Relaxed structures from a DFT study of these cases:
- tetrakis(dimethylamido)molybdenum adsorbed on Cu2O(100) with 5.6 bridging OH per nm² (a model of copper's native oxide)
- the reaction O-H* + Mo(NMe2)4 → O-Mo(NMe2)3* + HNMe2 (Mo(NMe2)4 = tetrakis(dimethylamido)molybdenum) on Cu2O(100) with 5.6 bridging OH per nm² (a model of copper's native oxide)
- the reaction Mo(NMe2)4 → Mo(NMe2)3* + NMe2* (with further changes of bonds; Mo(NMe2)4 = tetrakis(dimethylamido)molybdenum) on Cu2O(100) with 5.6 bridging OH per nm² (a model of copper's native oxide)

They can include metastable forms and reference structures, such as a clean host or a free molecule. Learned potentials proposed many of the starting structures, and made any amorphous part.

A slab (C8Cu64H40MoN4O40), relaxed in r2SCAN+rVV10 with the first 56 atoms held:
157
Lattice="11.9648 0 0 0 11.9648 0 0 0 32.5" pbc="T T F"
H 2.984 0.804 6.008
H 8.967 0.816 6.012
H 5.975 3.802 6.002
H 11.955 3.81 6.005
H 2.991 6.791 6.003
H 8.97 6.787 6
H -0.001 9.783 6.015
H 5.982 9.79 6.003
O 5.976 2.989 6.521
O 11.957 2.994 6.521
O 2.989 5.976 6.522
O 8.971 5.975 6.521
O 5.98 8.975 6.521
O 11.962 8.967 6.53
O 2.984 11.954 6.526
O 8.966 11.963 6.525
Cu 1.565 0.014 7.71
Cu 4.402 0.014 7.711
Cu 7.549 0.019 7.712
Cu 10.384 0.017 7.71
Cu 1.411 3.013 7.706
Cu 4.558 3.011 7.706
Cu 7.394 3.013 7.707
Cu 10.54 3.014 7.707
Cu 1.57 6.001 7.706
Cu 4.406 5.999 7.708
Cu 7.552 5.999 7.706
Cu 10.388 6.001 7.708
Cu 1.416 8.988 7.714
Cu 4.563 8.997 7.706
Cu 7.397 8.995 7.708
Cu 10.542 8.988 7.713
O 5.975 0.001 8.656
O 2.984 2.988 8.651
O 8.967 2.99 8.653
O 5.98 5.982 8.652
O 11.962 5.983 8.652
O 2.992 8.972 8.655
O 8.968 8.971 8.656
O 11.957 11.963 8.655
Cu 2.983 1.487 9.714
Cu 5.978 1.505 9.71
Cu 8.969 1.488 9.714
Cu 11.958 1.503 9.708
Cu 2.985 4.491 9.708
Cu 5.98 4.481 9.716
Cu 8.97 4.493 9.71
Cu 11.96 4.482 9.714
Cu 2.989 7.469 9.715
Cu 5.978 7.486 9.708
Cu 8.969 7.469 9.718
Cu 11.961 7.485 9.71
Cu 2.986 10.476 9.71
Cu 5.977 10.464 9.718
Cu 8.969 10.476 9.71
Cu 11.958 10.46 9.715
O 6.014 2.99 10.788
O 11.957 2.989 10.787
O 2.973 5.977 10.787
O 8.931 5.977 10.794
O 0.004 8.97 10.794
O 5.994 8.97 10.79
O 2.987 11.963 10.791
O 8.975 11.962 10.792
Cu 1.495 2.966 11.847
Cu 1.458 5.98 11.83
Cu 4.524 2.974 11.857
Cu 7.499 2.987 11.872
Cu 10.479 2.99 11.88
Cu 4.455 5.979 11.873
Cu 7.446 5.98 11.881
Cu 10.428 5.977 11.857
Cu 1.501 8.995 11.866
Cu 4.51 8.987 11.871
Cu 7.482 8.959 11.87
Cu 10.481 8.959 11.874
Cu 7.488 11.948 11.872
Cu 1.502 11.959 11.875
Cu 4.484 11.953 11.859
Cu 10.467 11.957 11.865
O 3.012 2.947 12.891
O 5.945 5.978 12.946
O 11.932 5.977 12.907
O 3.009 9.034 12.925
O 8.98 8.954 12.937
O 5.983 11.937 12.926
O 0 11.957 12.934
O 8.987 2.987 12.953
Cu 0 4.393 13.847
Cu 2.884 4.524 13.813
Cu 2.906 7.436 13.82
Cu 11.956 7.561 13.847
Cu 3.029 1.413 13.89
Cu 9.011 1.404 13.883
Cu 6.053 1.544 13.869
Cu 0.015 1.565 13.881
Cu 6.041 4.389 13.863
Cu 8.985 4.564 13.899
Cu 8.982 7.386 13.895
Cu 6.01 7.556 13.886
Cu 0.007 10.388 13.886
Cu 6.03 10.375 13.891
Cu 9.008 10.53 13.879
Cu 3.029 10.6 13.883
O 2.66 5.978 14.893
O 6.085 2.965 15.049
O 3.022 0.027 15.108
O 11.963 2.987 15.06
O 8.941 5.976 15.093
O 6.051 8.966 15.088
O 11.932 8.964 15.062
O 9.003 11.947 15.068
H 0.832 3.002 15.549
H 6.929 2.97 15.518
H 6.904 8.958 15.543
H 3.858 0.027 15.591
H 9.749 5.978 15.622
H 0.785 8.945 15.576
H 9.83 11.945 15.567
H 3.131 5.928 15.772
H 5.564 5.593 16.161
H 3.157 8.392 16.199
H 3.959 3.691 16.331
H 0.82 5.88 16.271
H 2.254 9.839 16.75
H 11.401 6.839 16.837
C 3.077 9.146 16.991
H 4.005 9.735 16.953
H 11.437 5.073 17.094
C 5.204 5.926 17.148
C 0.09 5.984 17.079
H 5.31 7.012 17.192
C 3.637 4.098 17.3
N 3.804 5.551 17.34
H 2.584 3.845 17.456
H 5.858 5.468 17.903
H 4.236 3.599 18.075
N 2.902 8.514 18.285
N 0.763 6.172 18.356
Mo 2.646 6.61 18.539
H 1.751 10.105 19.092
H 11.115 7.252 19.219
C 2.639 9.5 19.321
C 11.769 6.393 19.427
H 3.487 10.193 19.425
H 11.122 5.515 19.558
N 3.217 6.17 20.325
H 2.485 9.007 20.282
H 0.324 6.575 20.369
H 4.715 7.636 20.392
H 1.923 4.533 20.52
C 4.356 6.792 20.983
C 2.746 5.005 21.057
H 5.185 6.084 21.119
H 3.543 4.263 21.199
H 4.078 7.164 21.979
H 2.385 5.291 22.056

A slab (C8Cu64H40MoN4O40), relaxed in r2SCAN+rVV10 with the first 56 atoms held:
157
Lattice="11.9648 0 0 0 11.9648 0 0 0 32.5" pbc="T T F"
H 2.984 0.804 6.008
H 8.967 0.816 6.012
H 5.975 3.802 6.002
H 11.955 3.81 6.005
H 2.991 6.791 6.003
H 8.97 6.787 6
H -0.001 9.783 6.015
H 5.982 9.79 6.003
O 5.976 2.989 6.521
O 11.957 2.994 6.521
O 2.989 5.976 6.522
O 8.971 5.975 6.521
O 5.98 8.975 6.521
O 11.962 8.967 6.53
O 2.984 11.954 6.526
O 8.966 11.963 6.525
Cu 1.565 0.014 7.71
Cu 4.402 0.014 7.711
Cu 7.549 0.019 7.712
Cu 10.384 0.017 7.71
Cu 1.411 3.013 7.706
Cu 4.558 3.011 7.706
Cu 7.394 3.013 7.707
Cu 10.54 3.014 7.707
Cu 1.57 6.001 7.706
Cu 4.406 5.999 7.708
Cu 7.552 5.999 7.706
Cu 10.388 6.001 7.708
Cu 1.416 8.988 7.714
Cu 4.563 8.997 7.706
Cu 7.397 8.995 7.708
Cu 10.542 8.988 7.713
O 5.975 0.001 8.656
O 2.984 2.988 8.651
O 8.967 2.99 8.653
O 5.98 5.982 8.652
O 11.962 5.983 8.652
O 2.992 8.972 8.655
O 8.968 8.971 8.656
O 11.957 11.963 8.655
Cu 2.983 1.487 9.714
Cu 5.978 1.505 9.71
Cu 8.969 1.488 9.714
Cu 11.958 1.503 9.708
Cu 2.985 4.491 9.708
Cu 5.98 4.481 9.716
Cu 8.97 4.493 9.71
Cu 11.96 4.482 9.714
Cu 2.989 7.469 9.715
Cu 5.978 7.486 9.708
Cu 8.969 7.469 9.718
Cu 11.961 7.485 9.71
Cu 2.986 10.476 9.71
Cu 5.977 10.464 9.718
Cu 8.969 10.476 9.71
Cu 11.958 10.46 9.715
O 6.013 2.99 10.788
O 11.958 2.989 10.787
O 2.971 5.977 10.786
O 8.929 5.977 10.794
O 0.006 8.97 10.794
O 5.996 8.97 10.79
O 2.986 11.963 10.791
O 8.974 11.962 10.792
Cu 1.495 2.965 11.848
Cu 1.456 5.978 11.829
Cu 4.523 2.974 11.858
Cu 7.498 2.986 11.872
Cu 10.479 2.988 11.878
Cu 4.453 5.979 11.874
Cu 7.443 5.979 11.88
Cu 10.426 5.975 11.857
Cu 1.503 8.996 11.866
Cu 4.513 8.989 11.872
Cu 7.485 8.958 11.869
Cu 10.483 8.958 11.874
Cu 7.488 11.948 11.872
Cu 1.501 11.958 11.876
Cu 4.483 11.953 11.86
Cu 10.467 11.955 11.865
O 3.011 2.946 12.893
O 5.943 5.977 12.946
O 11.93 5.974 12.906
O 3.012 9.037 12.925
O 8.983 8.951 12.937
O 5.982 11.937 12.926
O -0.001 11.953 12.935
O 8.987 2.985 12.951
Cu 11.96 4.389 13.845
Cu 2.874 4.526 13.811
Cu 2.9 7.438 13.817
Cu 11.959 7.558 13.846
Cu 3.025 1.414 13.894
Cu 9.01 1.402 13.882
Cu 6.053 1.543 13.87
Cu 0.012 1.561 13.88
Cu 6.042 4.388 13.863
Cu 8.984 4.56 13.897
Cu 8.985 7.383 13.895
Cu 6.014 7.556 13.885
Cu 0.011 10.384 13.887
Cu 6.036 10.375 13.89
Cu 9.009 10.527 13.878
Cu 3.027 10.603 13.885
O 2.648 5.981 14.89
O 6.084 2.964 15.05
O 3.015 0.028 15.112
O 11.955 2.983 15.059
O 8.941 5.973 15.092
O 6.061 8.965 15.087
O 11.939 8.96 15.063
O 9.003 11.945 15.067
H 6.928 2.969 15.52
H 6.916 8.957 15.538
H 3.849 0.031 15.599
H 0.821 2.998 15.552
H 9.749 5.972 15.622
H 0.794 8.939 15.574
H 9.83 11.943 15.566
H 3.12 5.931 15.768
H 5.553 5.59 16.151
H 3.181 8.4 16.196
H 3.95 3.694 16.32
H 0.799 5.838 16.266
H 2.279 9.848 16.744
H 11.392 6.827 16.805
C 3.096 9.15 16.991
H 4.027 9.734 16.967
H 11.409 5.069 17.113
C 5.196 5.922 17.14
C 0.073 5.972 17.071
H 5.307 7.008 17.185
C 3.624 4.1 17.288
N 3.795 5.552 17.333
H 2.57 3.848 17.438
H 5.851 5.46 17.892
H 4.218 3.598 18.065
N 0.748 6.191 18.341
N 2.904 8.511 18.279
Mo 2.635 6.611 18.53
H 1.743 10.099 19.084
H 11.117 7.325 19.166
C 2.629 9.491 19.318
C 11.758 6.464 19.404
H 3.476 10.182 19.436
H 11.098 5.6 19.567
N 3.205 6.17 20.317
H 0.317 6.672 20.339
H 2.464 8.99 20.274
H 4.732 7.605 20.37
H 1.876 4.562 20.525
C 4.361 6.769 20.965
C 2.713 5.018 21.056
H 5.177 6.044 21.095
H 3.494 4.257 21.192
H 4.098 7.147 21.963
H 2.367 5.313 22.056

A slab (C8Cu64H40MoN4O40), relaxed in r2SCAN+rVV10 with the first 56 atoms held:
157
Lattice="11.9648 0 0 0 11.9648 0 0 0 32.5" pbc="T T F"
H 2.984 0.804 6.008
H 8.967 0.816 6.012
H 5.975 3.802 6.002
H 11.955 3.81 6.005
H 2.991 6.791 6.003
H 8.97 6.787 6
H -0.001 9.783 6.015
H 5.982 9.79 6.003
O 5.976 2.989 6.521
O 11.957 2.994 6.521
O 2.989 5.976 6.522
O 8.971 5.975 6.521
O 5.98 8.975 6.521
O 11.962 8.967 6.53
O 2.984 11.954 6.526
O 8.966 11.963 6.525
Cu 1.565 0.014 7.71
Cu 4.402 0.014 7.711
Cu 7.549 0.019 7.712
Cu 10.384 0.017 7.71
Cu 1.411 3.013 7.706
Cu 4.558 3.011 7.706
Cu 7.394 3.013 7.707
Cu 10.54 3.014 7.707
Cu 1.57 6.001 7.706
Cu 4.406 5.999 7.708
Cu 7.552 5.999 7.706
Cu 10.388 6.001 7.708
Cu 1.416 8.988 7.714
Cu 4.563 8.997 7.706
Cu 7.397 8.995 7.708
Cu 10.542 8.988 7.713
O 5.975 0.001 8.656
O 2.984 2.988 8.651
O 8.967 2.99 8.653
O 5.98 5.982 8.652
O 11.962 5.983 8.652
O 2.992 8.972 8.655
O 8.968 8.971 8.656
O 11.957 11.963 8.655
Cu 2.983 1.487 9.714
Cu 5.978 1.505 9.71
Cu 8.969 1.488 9.714
Cu 11.958 1.503 9.708
Cu 2.985 4.491 9.708
Cu 5.98 4.481 9.716
Cu 8.97 4.493 9.71
Cu 11.96 4.482 9.714
Cu 2.989 7.469 9.715
Cu 5.978 7.486 9.708
Cu 8.969 7.469 9.718
Cu 11.961 7.485 9.71
Cu 2.986 10.476 9.71
Cu 5.977 10.464 9.718
Cu 8.969 10.476 9.71
Cu 11.958 10.46 9.715
O 0.006 2.989 10.787
O 6.006 2.99 10.789
O 2.973 5.978 10.787
O 8.941 5.978 10.792
O 5.99 8.97 10.79
O 11.94 8.97 10.795
O 2.993 11.963 10.793
O 8.98 11.962 10.79
Cu 1.461 5.979 11.833
Cu 1.504 2.966 11.853
Cu 4.522 2.974 11.867
Cu 7.498 2.985 11.863
Cu 10.49 2.988 11.873
Cu 4.46 5.967 11.867
Cu 7.457 5.974 11.877
Cu 10.434 5.976 11.861
Cu 1.473 9 11.863
Cu 4.49 8.99 11.852
Cu 7.466 8.956 11.885
Cu 10.453 8.957 11.881
Cu 7.497 11.946 11.873
Cu 1.508 11.962 11.876
Cu 4.494 11.96 11.857
Cu 10.471 11.956 11.867
O 3.013 2.95 12.909
O 8.993 2.985 12.936
O 5.955 5.956 12.936
O 11.938 5.972 12.913
O 2.987 9.046 12.91
O 5.993 11.942 12.926
O 0.005 11.959 12.934
O 8.957 8.949 12.955
Cu 2.88 4.538 13.813
Cu 2.911 7.454 13.818
Cu 11.941 7.557 13.848
Cu 3.028 1.406 13.895
Cu 9.016 1.41 13.878
Cu 6.066 1.545 13.875
Cu 0.023 1.565 13.884
Cu 0.008 4.389 13.854
Cu 6.054 4.374 13.865
Cu 8.994 4.552 13.894
Cu 8.972 7.379 13.907
Cu 5.942 7.537 13.869
Cu 5.963 10.377 13.885
Cu 11.957 10.388 13.884
Cu 8.994 10.528 13.889
Cu 3.04 10.603 13.885
O 2.668 5.998 14.894
O 3.051 0.022 15.122
O 0.017 2.983 15.069
O 6.097 2.96 15.063
O 8.941 5.958 15.09
O 5.968 8.952 15.06
O 11.918 8.963 15.059
O 8.992 11.958 15.061
H 0.858 2.995 15.544
H 6.946 2.964 15.525
H 3.907 0.043 15.569
H 9.744 5.965 15.627
H 0.773 8.945 15.569
H 5.144 8.948 15.563
H 9.808 11.948 15.577
H 3.144 5.939 15.768
H 5.57 5.622 16.14
H 3.939 3.695 16.28
H 0.847 5.898 16.312
H 3.077 8.454 16.297
H 11.414 6.81 16.919
H 2.15 9.845 16.924
H 11.488 5.039 17.119
C 0.122 5.963 17.129
C 3.005 9.177 17.121
H 3.899 9.823 17.088
C 5.223 5.892 17.15
C 3.628 4.085 17.26
N 3.819 5.535 17.333
H 5.359 6.969 17.273
H 2.573 3.844 17.415
H 5.874 5.372 17.867
H 4.225 3.559 18.019
N 0.801 6.124 18.406
N 2.903 8.489 18.391
Mo 2.68 6.567 18.573
H 11.162 7.183 19.313
H 1.719 10.001 19.303
C 11.816 6.316 19.491
C 2.642 9.427 19.473
H 11.169 5.436 19.602
H 3.463 10.152 19.566
N 3.291 6.081 20.333
H 0.38 6.471 20.435
H 4.786 7.55 20.41
H 2.549 8.895 20.42
H 2.006 4.435 20.507
C 2.84 4.893 21.041
C 4.441 6.689 20.984
H 3.643 4.149 21.139
H 5.275 5.98 21.083
H 4.181 7.031 21.995
H 2.503 5.146 22.055

A slab (C8Cu64H40MoN4O40), relaxed in r2SCAN+rVV10 with the first 56 atoms held:
157
Lattice="11.9648 0 0 0 11.9648 0 0 0 32.5" pbc="T T F"
H 2.984 0.804 6.008
H 8.967 0.816 6.012
H 5.975 3.802 6.002
H 11.955 3.81 6.005
H 2.991 6.791 6.003
H 8.97 6.787 6
H -0.001 9.783 6.015
H 5.982 9.79 6.003
O 5.976 2.989 6.521
O 11.957 2.994 6.521
O 2.989 5.976 6.522
O 8.971 5.975 6.521
O 5.98 8.975 6.521
O 11.962 8.967 6.53
O 2.984 11.954 6.526
O 8.966 11.963 6.525
Cu 1.565 0.014 7.71
Cu 4.402 0.014 7.711
Cu 7.549 0.019 7.712
Cu 10.384 0.017 7.71
Cu 1.411 3.013 7.706
Cu 4.558 3.011 7.706
Cu 7.394 3.013 7.707
Cu 10.54 3.014 7.707
Cu 1.57 6.001 7.706
Cu 4.406 5.999 7.708
Cu 7.552 5.999 7.706
Cu 10.388 6.001 7.708
Cu 1.416 8.988 7.714
Cu 4.563 8.997 7.706
Cu 7.397 8.995 7.708
Cu 10.542 8.988 7.713
O 5.975 0.001 8.656
O 2.984 2.988 8.651
O 8.967 2.99 8.653
O 5.98 5.982 8.652
O 11.962 5.983 8.652
O 2.992 8.972 8.655
O 8.968 8.971 8.656
O 11.957 11.963 8.655
Cu 2.983 1.487 9.714
Cu 5.978 1.505 9.71
Cu 8.969 1.488 9.714
Cu 11.958 1.503 9.708
Cu 2.985 4.491 9.708
Cu 5.98 4.481 9.716
Cu 8.97 4.493 9.71
Cu 11.96 4.482 9.714
Cu 2.989 7.469 9.715
Cu 5.978 7.486 9.708
Cu 8.969 7.469 9.718
Cu 11.961 7.485 9.71
Cu 2.986 10.476 9.71
Cu 5.977 10.464 9.718
Cu 8.969 10.476 9.71
Cu 11.958 10.46 9.715
O 8.995 -0.001 10.785
O 0.056 2.994 10.792
O 5.979 2.993 10.791
O 2.989 5.978 10.779
O 8.978 5.975 10.784
O 0.063 8.972 10.804
O 5.855 8.967 10.796
O 2.956 11.954 10.781
Cu 7.491 2.974 11.839
Cu 7.478 5.994 11.843
Cu 10.494 5.973 11.822
Cu 7.396 8.96 11.799
Cu 10.471 8.99 11.794
Cu 4.459 11.872 11.832
Cu 7.483 11.913 11.826
Cu 10.481 0.027 11.866
Cu 1.57 2.922 11.851
Cu 4.489 2.907 11.865
Cu 10.529 2.979 11.867
Cu 4.403 8.86 11.944
Cu 1.493 11.934 11.892
Cu 1.586 5.988 11.984
Cu 4.388 5.974 11.987
Cu 1.51 8.878 11.96
O 8.93 8.98 12.813
O 9.002 2.941 12.895
O 5.989 6.01 12.913
O 11.958 6.047 12.922
O 5.975 11.851 12.87
O 11.963 0.052 12.956
O 3.032 2.799 12.958
O 2.959 8.682 13.081
Cu 2.938 4.665 13.618
Cu 3.088 1.2 13.844
Cu 5.991 1.478 13.778
Cu 0.246 4.447 13.808
Cu 6.055 4.398 13.776
Cu 9.046 4.527 13.813
Cu 9.009 7.4 13.762
Cu 11.703 7.673 13.778
Cu 8.916 10.539 13.799
Cu 8.924 1.378 13.853
Cu 0.22 1.609 13.902
Cu 6.056 7.537 13.921
Cu 3.093 10.341 13.862
Cu 6.027 10.306 13.86
Cu 11.747 10.455 13.879
Cu 3.069 6.994 14.12
O 5.95 2.937 14.92
O 0.443 3.055 15.03
O 9.126 5.977 14.957
O 11.431 9.05 15.026
O 8.856 11.925 15.039
O 6.158 8.948 15.119
O 3.151 11.765 15.059
H 1.372 3.078 15.31
H 4.13 3.551 15.413
H 10.003 6 15.363
H 6.695 2.9 15.531
O 3.468 4.256 15.535
H 0.709 6.897 15.542
H 7.06 8.987 15.466
H 4.016 11.762 15.489
H 9.672 11.905 15.556
H 0.149 9.023 15.708
H 2.212 8.822 15.781
H 1.23 5.323 16.13
N 2.76 6.788 16.148
C 1.355 6.396 16.285
H 7.164 6.564 16.317
H 3.881 8.575 16.286
C 2.862 8.221 16.443
H 3.923 2.099 16.707
H 6.711 4.895 16.654
C 6.751 5.897 17.081
Mo 3.895 5.196 17.25
H 0.961 6.654 17.278
H 5.505 1.657 17.372
H 5.865 8.402 17.405
N 5.426 6.336 17.496
H 2.557 8.459 17.474
C 4.562 2.181 17.588
H 7.446 5.89 17.932
N 4.786 3.563 17.97
C 5.497 7.648 18.111
H 4.072 1.626 18.403
H 2.199 3.237 18.448
H 4.523 7.961 18.475
N 2.623 5.286 18.714
H 0.818 4.222 18.94
H 6.187 7.609 18.964
H 6.462 3.03 19.147
C 1.899 4.078 19.073
C 5.526 3.602 19.219
H 2.74 7.313 19.229
H 5.765 4.631 19.488
C 2.219 6.406 19.528
H 1.137 6.593 19.462
H 4.943 3.161 20.042
H 2.074 3.807 20.124
H 2.449 6.211 20.585

A slab (C8Cu64H40MoN4O40), relaxed in r2SCAN+rVV10 with the first 56 atoms held:
157
Lattice="11.9648 0 0 0 11.9648 0 0 0 32.5" pbc="T T F"
H 2.984 0.804 6.008
H 8.967 0.816 6.012
H 5.975 3.802 6.002
H 11.955 3.81 6.005
H 2.991 6.791 6.003
H 8.97 6.787 6
H -0.001 9.783 6.015
H 5.982 9.79 6.003
O 5.976 2.989 6.521
O 11.957 2.994 6.521
O 2.989 5.976 6.522
O 8.971 5.975 6.521
O 5.98 8.975 6.521
O 11.962 8.967 6.53
O 2.984 11.954 6.526
O 8.966 11.963 6.525
Cu 1.565 0.014 7.71
Cu 4.402 0.014 7.711
Cu 7.549 0.019 7.712
Cu 10.384 0.017 7.71
Cu 1.411 3.013 7.706
Cu 4.558 3.011 7.706
Cu 7.394 3.013 7.707
Cu 10.54 3.014 7.707
Cu 1.57 6.001 7.706
Cu 4.406 5.999 7.708
Cu 7.552 5.999 7.706
Cu 10.388 6.001 7.708
Cu 1.416 8.988 7.714
Cu 4.563 8.997 7.706
Cu 7.397 8.995 7.708
Cu 10.542 8.988 7.713
O 5.975 0.001 8.656
O 2.984 2.988 8.651
O 8.967 2.99 8.653
O 5.98 5.982 8.652
O 11.962 5.983 8.652
O 2.992 8.972 8.655
O 8.968 8.971 8.656
O 11.957 11.963 8.655
Cu 2.983 1.487 9.714
Cu 5.978 1.505 9.71
Cu 8.969 1.488 9.714
Cu 11.958 1.503 9.708
Cu 2.985 4.491 9.708
Cu 5.98 4.481 9.716
Cu 8.97 4.493 9.71
Cu 11.96 4.482 9.714
Cu 2.989 7.469 9.715
Cu 5.978 7.486 9.708
Cu 8.969 7.469 9.718
Cu 11.961 7.485 9.71
Cu 2.986 10.476 9.71
Cu 5.977 10.464 9.718
Cu 8.969 10.476 9.71
Cu 11.958 10.46 9.715
O 5.997 2.99 10.79
O 11.951 2.989 10.784
O 2.969 5.978 10.788
O 8.956 5.977 10.794
O 5.973 8.971 10.793
O 11.946 8.97 10.793
O 2.998 11.963 10.788
O 9.001 11.962 10.793
Cu 1.482 3.008 11.848
Cu 4.505 11.96 11.846
Cu 4.5 3.015 11.853
Cu 7.488 2.962 11.865
Cu 10.478 2.97 11.878
Cu 1.478 5.985 11.867
Cu 4.457 5.985 11.866
Cu 7.455 5.978 11.858
Cu 10.443 5.974 11.876
Cu 1.469 8.966 11.872
Cu 4.475 8.961 11.862
Cu 7.465 8.971 11.869
Cu 10.46 8.96 11.873
Cu 7.512 11.95 11.869
Cu 1.52 11.956 11.879
Cu 10.489 11.951 11.877
O 8.983 2.935 12.939
O 2.989 3.048 12.896
O 5.958 5.982 12.928
O 11.945 5.974 12.932
O 2.974 8.967 12.923
O 8.963 8.961 12.937
O 0.025 11.953 12.945
O 6.003 11.953 12.917
Cu 3.077 1.48 13.836
Cu 3.07 10.588 13.801
Cu 9.004 1.371 13.9
Cu 0.042 1.558 13.893
Cu 6.003 1.566 13.859
Cu 0.028 4.383 13.858
Cu 5.985 4.403 13.867
Cu 8.878 4.516 13.86
Cu 2.974 4.593 13.885
Cu 2.963 7.381 13.862
Cu 8.865 7.378 13.864
Cu 5.952 7.557 13.877
Cu 11.943 7.556 13.874
Cu 5.97 10.382 13.87
Cu 11.954 10.398 13.919
Cu 8.995 10.525 13.9
O 3.134 0.051 14.993
O 8.71 5.941 15.018
O 0.029 2.981 15.071
O 5.97 2.98 15.052
O 2.932 5.989 15.095
O 5.908 8.973 15.071
O 11.792 8.965 15.055
O 8.987 11.931 15.102
H 3.984 0.043 15.451
H 0.859 2.99 15.564
H 6.79 2.987 15.563
H 9.446 5.946 15.643
H 3.758 5.994 15.595
H 6.72 8.967 15.595
H 9.816 11.924 15.597
H 2.776 9.332 15.746
H 0.444 8.938 15.807
H 11.512 6.255 15.855
H 1.072 11.085 16.383
H 9.905 8.007 16.558
C 2.889 9.152 16.83
C 11.649 5.992 16.923
H 0.713 5.643 17.027
H 3.199 8.114 16.964
H 10.974 5.149 17.147
H 3.705 9.807 17.168
C 1.216 10.791 17.433
C 10.054 7.663 17.594
N 1.663 9.41 17.565
H 9.29 6.903 17.816
N 11.392 7.123 17.793
H 1.961 11.484 17.85
H 0.276 10.929 17.971
H 9.888 8.512 18.259
Mo 0.816 8.093 18.734
H 2.558 4.77 19.33
H 4.251 6.65 19.33
N 2.147 6.838 19.366
H 0.846 5.2 19.499
H 3.643 8.303 19.515
C 1.859 5.48 19.794
C 3.468 7.263 19.799
N 0.007 8.963 20.265
H 1.477 10.456 20.368
H 10.47 7.527 20.534
H 1.95 5.363 20.883
H 3.591 7.174 20.889
C 0.653 10.06 20.966
C 10.908 8.375 21.061
H 11.91 10.881 21.147
H 10.112 9.108 21.253
H 1.05 9.749 21.943
H 11.272 8.027 22.039

A slab (C8Cu64H40MoN4O40), relaxed in r2SCAN+rVV10 with the first 56 atoms held:
157
Lattice="11.9648 0 0 0 11.9648 0 0 0 32.5" pbc="T T F"
H 2.984 0.804 6.008
H 8.967 0.816 6.012
H 5.975 3.802 6.002
H 11.955 3.81 6.005
H 2.991 6.791 6.003
H 8.97 6.787 6
H -0.001 9.783 6.015
H 5.982 9.79 6.003
O 5.976 2.989 6.521
O 11.957 2.994 6.521
O 2.989 5.976 6.522
O 8.971 5.975 6.521
O 5.98 8.975 6.521
O 11.962 8.967 6.53
O 2.984 11.954 6.526
O 8.966 11.963 6.525
Cu 1.565 0.014 7.71
Cu 4.402 0.014 7.711
Cu 7.549 0.019 7.712
Cu 10.384 0.017 7.71
Cu 1.411 3.013 7.706
Cu 4.558 3.011 7.706
Cu 7.394 3.013 7.707
Cu 10.54 3.014 7.707
Cu 1.57 6.001 7.706
Cu 4.406 5.999 7.708
Cu 7.552 5.999 7.706
Cu 10.388 6.001 7.708
Cu 1.416 8.988 7.714
Cu 4.563 8.997 7.706
Cu 7.397 8.995 7.708
Cu 10.542 8.988 7.713
O 5.975 0.001 8.656
O 2.984 2.988 8.651
O 8.967 2.99 8.653
O 5.98 5.982 8.652
O 11.962 5.983 8.652
O 2.992 8.972 8.655
O 8.968 8.971 8.656
O 11.957 11.963 8.655
Cu 2.983 1.487 9.714
Cu 5.978 1.505 9.71
Cu 8.969 1.488 9.714
Cu 11.958 1.503 9.708
Cu 2.985 4.491 9.708
Cu 5.98 4.481 9.716
Cu 8.97 4.493 9.71
Cu 11.96 4.482 9.714
Cu 2.989 7.469 9.715
Cu 5.978 7.486 9.708
Cu 8.969 7.469 9.718
Cu 11.961 7.485 9.71
Cu 2.986 10.476 9.71
Cu 5.977 10.464 9.718
Cu 8.969 10.476 9.71
Cu 11.958 10.46 9.715
O 5.963 2.99 10.792
O 11.941 2.99 10.789
O 3.007 5.977 10.788
O 9.017 5.978 10.795
O 5.965 8.971 10.791
O 11.942 8.969 10.793
O 2.965 11.962 10.788
O 8.996 11.962 10.788
Cu 4.519 5.976 11.843
Cu 4.466 11.959 11.846
Cu 7.496 11.959 11.846
Cu 1.46 2.979 11.869
Cu 4.464 2.967 11.859
Cu 7.46 2.99 11.86
Cu 10.453 2.991 11.869
Cu 1.537 5.978 11.892
Cu 7.524 5.975 11.865
Cu 10.506 5.977 11.881
Cu 1.463 8.977 11.872
Cu 4.467 8.988 11.86
Cu 7.462 8.963 11.859
Cu 10.454 8.962 11.872
Cu 1.492 11.959 11.884
Cu 10.477 11.959 11.876
O 2.961 2.953 12.924
O 8.954 2.992 12.933
O 6.02 5.975 12.916
O 2.965 9.004 12.925
O 8.954 8.959 12.934
O 5.982 11.957 12.882
O 0.04 5.979 12.956
O 0.003 11.958 12.954
Cu 5.976 1.551 13.844
Cu 3.154 4.545 13.819
Cu 3.157 7.411 13.818
Cu 5.986 10.4 13.846
Cu 3.007 1.396 13.895
Cu 8.956 1.413 13.873
Cu 11.884 1.57 13.889
Cu 5.995 4.393 13.854
Cu 11.901 4.407 13.898
Cu 8.966 4.562 13.887
Cu 8.968 7.388 13.888
Cu 11.9 7.55 13.901
Cu 6.004 7.557 13.854
Cu 11.883 10.383 13.891
Cu 8.956 10.538 13.873
Cu 3.011 10.562 13.894
O 5.935 2.961 15.03
O 3.264 5.979 14.978
O 5.956 8.989 15.032
O 11.768 2.984 15.071
O 8.937 5.975 15.085
O 11.766 8.971 15.076
O 3.005 11.961 15.105
O 8.909 11.958 15.059
H 4.101 5.979 15.469
H 6.735 2.953 15.572
H 9.755 5.972 15.599
H 6.761 8.997 15.565
H 3.84 11.963 15.59
H 9.716 11.958 15.589
H 0.567 2.97 15.663
H 0.566 8.986 15.667
H 2.096 3.937 16.305
H 2.148 8.088 16.268
H 3.85 3.764 16.433
H 3.905 8.217 16.412
H 7.078 4.799 16.766
H 7.105 7.175 16.802
C 2.968 8.382 16.947
C 2.914 3.626 16.978
H 2.878 9.462 17.14
H 2.8 2.55 17.18
H 5.831 3.899 17.67
C 6.459 4.791 17.675
N 5.63 5.99 17.729
C 6.48 7.176 17.707
H 5.869 8.08 17.715
N 2.911 4.381 18.215
N 2.934 7.635 18.189
H 0.817 4.162 18.517
H 7.146 4.736 18.533
H 0.842 7.887 18.467
Mo 3.903 6.004 18.626
H 7.162 7.201 18.571
C 1.772 4.011 19.044
C 1.793 8.031 19.001
H 1.822 2.951 19.332
H 1.855 9.094 19.275
H 1.76 7.446 19.923
H 1.756 4.609 19.958
N 4.238 6.012 20.533
H 4.322 3.924 20.698
H 4.319 8.1 20.688
C 4.527 4.811 21.299
C 4.514 7.217 21.298
H 5.577 4.775 21.624
H 5.558 7.255 21.642
H 3.905 4.766 22.204
H 3.876 7.267 22.191
